Relaxed surfaces of HfGeO4 (I41/a)

Miller indices refer to the conventional cell with roughly a = 4.9 Å, c = 10.5 Å. A slab's termination, or an adsorbate's site, needn't be the most stable one. Unless it was free, the lattice is the bulk crystal's, which may come from another functional.

A (001) slab (4 Ge, 4 Hf and 16 O atoms), relaxed in r2SCAN:
24
Lattice="4.8542 0 0 0 4.8542 0 0 0 24.6102" pbc="T T F"
O 1.05 2.454 7.472
O 3.804 4.827 7.472
Ge 0 1.214 8.185
Hf 2.427 3.641 8.438
O 1.239 0.326 9.136
O 3.615 2.101 9.136
O 1.334 2.799 10.173
O 3.521 4.483 10.173
Hf 2.427 1.214 10.988
Ge 0 3.641 10.975
O 0.839 0.099 11.824
O 4.016 2.328 11.824
O 3.266 0.099 12.787
O 1.589 2.328 12.787
Hf 0 1.214 13.622
Ge 2.427 3.641 13.635
O 3.761 2.799 14.437
O 1.094 4.483 14.437
O 3.666 0.326 15.474
O 1.188 2.101 15.474
Hf 0 3.641 16.172
Ge 2.427 1.214 16.425
O 3.477 2.454 17.138
O 1.377 4.827 17.138

A (001) slab with H2O added as an adsorbate (8 Ge, 2 H, 8 Hf and 33 O atoms), relaxed in r2SCAN with the first 32 atoms held:
51
Lattice="4.8542 4.8542 0 -4.8542 4.8542 0 0 0 24.6102" pbc="T T F"
O 1.05 2.454 6.222
O -1.05 4.827 6.222
O 3.804 4.827 6.222
O 1.05 7.308 6.222
Ge 0 1.214 6.935
Ge 0 6.068 6.935
Hf -2.427 3.641 7.188
Hf 2.427 3.641 7.188
O -1.239 2.101 7.886
O -3.615 5.18 7.886
O 1.239 5.18 7.886
O -1.239 6.955 7.886
O 1.334 2.799 8.923
O -1.334 4.483 8.923
O 3.521 4.483 8.923
O 1.334 7.653 8.923
Ge 0 3.641 9.725
Hf -2.427 6.068 9.738
Hf 2.427 6.068 9.738
Ge 0 8.495 9.725
O -0.839 2.328 10.574
O -4.016 4.953 10.574
O 0.839 4.953 10.574
O -0.839 7.182 10.574
O 1.589 2.328 11.537
O -1.589 4.953 11.537
O 3.266 4.953 11.537
O 1.589 7.182 11.537
Hf 0 1.214 12.372
Ge -2.427 3.641 12.385
Ge 2.427 3.641 12.385
Hf 0 6.068 12.372
O -1.108 2.793 13.197
O -3.752 4.485 13.205
O 1.104 4.489 13.2
O -1.098 7.65 13.196
O 1.138 2.111 14.173
O -1.174 5.195 14.202
O 1.191 6.942 14.181
O 3.683 5.162 14.269
Hf -0.019 3.648 14.905
Hf 0.041 8.455 15
Ge -2.447 6.101 15.102
Ge 2.421 6.054 15.134
O -1.428 2.475 15.901
O -3.438 4.9 15.883
O 1.32 4.876 15.914
O -1.481 7.338 15.861
O 0.816 7.61 16.978
H 0.652 6.67 17.141
H 1.766 7.804 17.075

A (001) slab with H2O added as an adsorbate (8 Ge, 2 H, 8 Hf and 33 O atoms), relaxed in r2SCAN with the first 32 atoms held:
51
Lattice="4.8542 4.8542 0 -4.8542 4.8542 0 0 0 24.6102" pbc="T T F"
O 1.05 2.454 6.222
O -1.05 4.827 6.222
O 3.804 4.827 6.222
O 1.05 7.308 6.222
Ge 0 1.214 6.935
Ge 0 6.068 6.935
Hf -2.427 3.641 7.188
Hf 2.427 3.641 7.188
O -1.239 2.101 7.886
O -3.615 5.18 7.886
O 1.239 5.18 7.886
O -1.239 6.955 7.886
O 1.334 2.799 8.923
O -1.334 4.483 8.923
O 3.521 4.483 8.923
O 1.334 7.653 8.923
Ge 0 3.641 9.725
Hf -2.427 6.068 9.738
Hf 2.427 6.068 9.738
Ge 0 8.495 9.725
O -0.839 2.328 10.574
O -4.016 4.953 10.574
O 0.839 4.953 10.574
O -0.839 7.182 10.574
O 1.589 2.328 11.537
O -1.589 4.953 11.537
O 3.266 4.953 11.537
O 1.589 7.182 11.537
Hf 0 1.214 12.372
Ge -2.427 3.641 12.385
Ge 2.427 3.641 12.385
Hf 0 6.068 12.372
O -1.105 2.788 13.202
O -3.758 4.492 13.194
O 1.103 4.478 13.194
O -1.103 7.656 13.206
O -1.121 5.184 14.147
O 1.182 2.079 14.239
O 3.653 5.187 14.198
O 1.172 6.986 14.247
Hf 0 3.621 14.912
Hf -0.028 8.552 14.993
Ge -2.352 6.062 15.106
Ge 2.39 6.057 15.136
O -1.348 2.357 15.934
O -3.243 4.756 15.854
O 1.361 4.803 15.87
O -1.349 7.265 15.88
H 4.017 5.683 16.968
O 4.286 4.746 17.081
H -4.478 4.846 17.299

A (001) slab with NH3 added as an adsorbate (8 Ge, 3 H, 8 Hf, 1 N and 32 O atoms), relaxed in r2SCAN with the first 32 atoms held:
52
Lattice="4.8542 4.8542 0 -4.8542 4.8542 0 0 0 24.6102" pbc="T T F"
O 1.05 2.454 6.222
O -1.05 4.827 6.222
O 3.804 4.827 6.222
O 1.05 7.308 6.222
Ge 0 1.214 6.935
Ge 0 6.068 6.935
Hf -2.427 3.641 7.188
Hf 2.427 3.641 7.188
O -1.239 2.101 7.886
O -3.615 5.18 7.886
O 1.239 5.18 7.886
O -1.239 6.955 7.886
O 1.334 2.799 8.923
O -1.334 4.483 8.923
O 3.521 4.483 8.923
O 1.334 7.653 8.923
Ge 0 3.641 9.725
Hf -2.427 6.068 9.738
Hf 2.427 6.068 9.738
Ge 0 8.495 9.725
O -0.839 2.328 10.574
O -4.016 4.953 10.574
O 0.839 4.953 10.574
O -0.839 7.182 10.574
O 1.589 2.328 11.537
O -1.589 4.953 11.537
O 3.266 4.953 11.537
O 1.589 7.182 11.537
Hf 0 1.214 12.372
Ge -2.427 3.641 12.385
Ge 2.427 3.641 12.385
Hf 0 6.068 12.372
O -1.104 2.787 13.198
O -3.757 4.491 13.195
O 1.108 4.485 13.196
O -1.108 7.652 13.21
O 1.176 2.082 14.218
O -1.133 5.169 14.151
O 3.658 5.193 14.206
O 1.169 6.978 14.261
Hf 0.015 3.632 14.901
Hf -0.045 8.536 15.003
Ge -2.393 6.026 15.095
Ge 2.418 6.086 15.142
O -1.338 2.418 15.914
O -3.332 4.772 15.861
O 1.399 4.817 15.899
O -1.391 7.205 15.895
N 4.11 4.52 17.106
H -0.605 0.669 17.199
H 3.136 4.285 17.28
H -0.166 8.92 17.804

A (001) slab with NH3 added as an adsorbate (8 Ge, 3 H, 8 Hf, 1 N and 32 O atoms), relaxed in r2SCAN with the first 32 atoms held:
52
Lattice="4.8542 4.8542 0 -4.8542 4.8542 0 0 0 24.6102" pbc="T T F"
O 1.05 2.454 6.222
O -1.05 4.827 6.222
O 3.804 4.827 6.222
O 1.05 7.308 6.222
Ge 0 1.214 6.935
Ge 0 6.068 6.935
Hf -2.427 3.641 7.188
Hf 2.427 3.641 7.188
O -1.239 2.101 7.886
O -3.615 5.18 7.886
O 1.239 5.18 7.886
O -1.239 6.955 7.886
O 1.334 2.799 8.923
O -1.334 4.483 8.923
O 3.521 4.483 8.923
O 1.334 7.653 8.923
Ge 0 3.641 9.725
Hf -2.427 6.068 9.738
Hf 2.427 6.068 9.738
Ge 0 8.495 9.725
O -0.839 2.328 10.574
O -4.016 4.953 10.574
O 0.839 4.953 10.574
O -0.839 7.182 10.574
O 1.589 2.328 11.537
O -1.589 4.953 11.537
O 3.266 4.953 11.537
O 1.589 7.182 11.537
Hf 0 1.214 12.372
Ge -2.427 3.641 12.385
Ge 2.427 3.641 12.385
Hf 0 6.068 12.372
O -1.085 2.806 13.192
O -3.761 4.491 13.171
O 1.094 4.474 13.196
O -1.087 7.654 13.161
O 3.631 5.206 14.189
O 1.182 6.959 14.212
O 1.236 2.083 14.313
O -1.185 5.183 14.255
Hf 0.035 3.614 14.898
Hf -0.035 8.513 14.882
Ge 2.415 6.082 15.161
Ge -2.362 6.006 15.346
O -1.397 2.465 15.911
O -3.628 4.837 15.902
O 1.354 4.868 15.923
O -1.409 7.444 15.884
N -1.395 5.152 17.184
H -1.612 4.16 17.276
H -0.394 5.323 17.253
H -1.857 5.655 17.931
